Relaxed structures: Pm-3m MgPd(110) on P63/mmc BN(0001)

4 cells of MgPd(110) on 10 of BN(0001), with [1-10] along [1-100]; the film is strained by −0.5% and −2.5% in the plane and +1.0% along its normal. The learned potential PET-MAD placed the film on the substrate, for up to three pairs of terminations. DFT then relaxed up to 6 Å on each side of the interface, with the rest of the substrate held and the rest of the film rigid, and the same atoms of each slab alone.

The interface (60 B, 24 Mg, 60 N and 24 Pd atoms), relaxed in r2SCAN+rVV10:
168
Lattice="0 4.3341 0 -12.5114 0 0 0 0 44.8" pbc="T T F"
N -11.244 0.723 6.839
N -8.742 0.723 6.839
N -6.239 0.723 6.839
N -3.737 0.723 6.839
N -1.235 0.723 6.839
B -12.495 1.445 6.84
B -9.992 1.445 6.84
B -7.49 1.445 6.84
B -4.988 1.445 6.84
B -2.486 1.445 6.84
N -12.495 2.89 6.839
N -9.993 2.89 6.839
N -7.49 2.89 6.839
N -4.988 2.89 6.839
N -2.486 2.89 6.839
B -11.244 3.612 6.84
B -8.741 3.612 6.84
B -6.239 3.612 6.84
B -3.737 3.612 6.84
B -1.234 3.612 6.84
B -11.27 0.713 10.163
B -8.768 0.713 10.163
B -6.265 0.713 10.163
B -3.763 0.713 10.163
B -1.261 0.713 10.163
N -10.019 1.436 10.163
N -7.517 1.436 10.163
N -5.014 1.436 10.163
N -2.512 1.436 10.163
N -0.01 1.436 10.163
B -10.019 2.88 10.163
B -7.516 2.88 10.163
B -5.014 2.88 10.163
B -2.512 2.88 10.163
B -0.01 2.88 10.163
N -11.27 3.603 10.163
N -8.768 3.603 10.163
N -6.266 3.603 10.163
N -3.763 3.603 10.163
N -1.261 3.603 10.163
N -11.26 0.722 13.531
N -8.758 0.722 13.531
N -6.256 0.722 13.531
N -3.753 0.722 13.531
N -1.251 0.722 13.531
B -10.009 1.445 13.531
B -7.507 1.445 13.531
B -5.005 1.445 13.531
B -2.502 1.445 13.531
B 0 1.445 13.531
N -10.009 2.889 13.531
N -7.507 2.889 13.531
N -5.005 2.889 13.531
N -2.502 2.889 13.531
N 0 2.889 13.531
B -11.26 3.612 13.531
B -8.758 3.612 13.531
B -6.256 3.612 13.531
B -3.753 3.612 13.531
B -1.251 3.612 13.531
B -11.26 0.722 16.767
B -8.758 0.722 16.767
B -6.256 0.722 16.767
B -3.753 0.722 16.767
B -1.251 0.722 16.767
N -10.009 1.445 16.767
N -7.507 1.445 16.767
N -5.005 1.445 16.767
N -2.502 1.445 16.767
N 0 1.445 16.767
B -10.009 2.889 16.767
B -7.507 2.889 16.767
B -5.005 2.889 16.767
B -2.502 2.889 16.767
B 0 2.889 16.767
N -11.26 3.612 16.767
N -8.758 3.612 16.767
N -6.256 3.612 16.767
N -3.753 3.612 16.767
N -1.251 3.612 16.767
N -11.256 0.731 20.021
N -8.752 0.731 20.035
N -1.247 0.733 20.037
B -12.506 1.454 20.027
B -10.004 1.453 20.026
B -7.501 1.455 20.048
N -12.508 2.899 20.027
N -10.006 2.898 20.026
N -7.501 2.9 20.05
B -11.257 3.621 20.023
B -8.754 3.62 20.036
B -1.247 3.622 20.038
N -6.251 0.732 20.06
N -3.751 0.732 20.061
B -5.001 1.455 20.065
B -2.499 1.454 20.052
N -5 2.9 20.067
N -2.498 2.899 20.052
B -6.251 3.622 20.058
B -3.749 3.621 20.06
B -11.267 0.727 23.263
B -8.766 0.727 23.302
B -1.255 0.727 23.315
N -10.016 1.446 23.252
N -7.513 1.446 23.324
N -2.508 1.447 23.332
N -0.006 1.447 23.257
B -10.016 2.888 23.271
B -7.516 2.889 23.346
B -0.003 2.889 23.274
N -11.265 3.615 23.262
N -8.766 3.614 23.313
N -1.254 3.614 23.323
B -6.263 0.727 23.38
B -3.758 0.727 23.382
N -5.011 1.448 23.375
B -5.012 2.889 23.406
B -2.505 2.889 23.357
N -6.264 3.613 23.412
N -3.758 3.612 23.419
Mg -9.734 3.609 26.668
Mg -6.606 3.609 26.659
Mg -3.482 3.608 26.658
Mg -0.355 3.609 26.668
Pd -11.3 1.442 26.969
Pd -8.169 1.442 26.969
Pd -5.044 1.442 26.969
Pd -1.919 1.442 26.969
Pd -11.3 3.607 29.019
Pd -8.171 3.607 29.016
Pd -5.044 3.606 29.013
Pd -1.917 3.607 29.016
Mg -9.735 1.439 29.088
Mg -6.607 1.439 29.089
Mg -3.481 1.439 29.089
Mg -0.353 1.439 29.088
Pd -11.3 1.438 31.307
Pd -8.171 1.438 31.307
Pd -5.044 1.438 31.307
Pd -1.917 1.438 31.307
Mg -9.735 3.605 31.271
Mg -6.607 3.605 31.271
Mg -3.481 3.605 31.271
Mg -0.353 3.605 31.271
Mg -9.736 1.438 33.522
Mg -6.608 1.438 33.522
Mg -3.48 1.438 33.522
Mg -0.352 1.438 33.522
Pd -11.3 3.604 33.522
Pd -8.172 3.604 33.522
Pd -5.044 3.604 33.522
Pd -1.916 3.604 33.522
Mg -9.736 3.603 35.722
Mg -6.608 3.603 35.722
Mg -3.48 3.603 35.722
Mg -0.352 3.603 35.722
Pd -11.299 1.437 35.758
Pd -8.171 1.437 35.758
Pd -5.043 1.437 35.758
Pd -1.916 1.437 35.758
Pd -11.299 3.607 37.832
Pd -8.171 3.607 37.832
Pd -5.043 3.607 37.832
Pd -1.916 3.607 37.832
Mg -9.736 1.44 38.096
Mg -6.608 1.44 38.096
Mg -3.481 1.44 38.096
Mg -0.353 1.44 38.096

The strained slab of Pm-3m MgPd(110) alone (24 Mg and 24 Pd atoms), relaxed in r2SCAN+rVV10:
48
Lattice="0 4.3341 0 -12.5114 0 0 0 0 25.6" pbc="T T F"
Mg -9.735 3.615 7.038
Mg -6.606 3.616 7.039
Mg -3.478 3.616 7.038
Mg -0.351 3.616 7.038
Pd -11.299 1.448 7.386
Pd -8.171 1.448 7.386
Pd -5.042 1.449 7.386
Pd -1.914 1.449 7.386
Pd -11.298 3.614 9.417
Pd -8.17 3.614 9.417
Pd -5.042 3.615 9.417
Pd -1.914 3.615 9.417
Mg -9.734 1.447 9.493
Mg -6.606 1.447 9.493
Mg -3.478 1.447 9.493
Mg -0.351 1.447 9.493
Pd -11.298 1.447 11.706
Pd -8.17 1.447 11.706
Pd -5.042 1.447 11.706
Pd -1.914 1.447 11.707
Mg -9.734 3.614 11.67
Mg -6.606 3.614 11.67
Mg -3.478 3.614 11.67
Mg -0.35 3.614 11.67
Mg -9.734 1.447 13.916
Mg -6.606 1.447 13.916
Mg -3.478 1.447 13.916
Mg -0.35 1.447 13.916
Pd -11.298 3.614 13.916
Pd -8.17 3.614 13.916
Pd -5.042 3.614 13.916
Pd -1.914 3.614 13.916
Mg -9.734 3.612 16.116
Mg -6.606 3.612 16.116
Mg -3.478 3.612 16.116
Mg -0.35 3.612 16.116
Pd -11.297 1.446 16.153
Pd -8.169 1.446 16.153
Pd -5.041 1.446 16.153
Pd -1.914 1.446 16.153
Pd -11.297 3.616 18.226
Pd -8.169 3.616 18.226
Pd -5.041 3.616 18.226
Pd -1.914 3.616 18.226
Mg -9.734 1.449 18.49
Mg -6.606 1.449 18.49
Mg -3.478 1.449 18.49
Mg -0.35 1.449 18.49
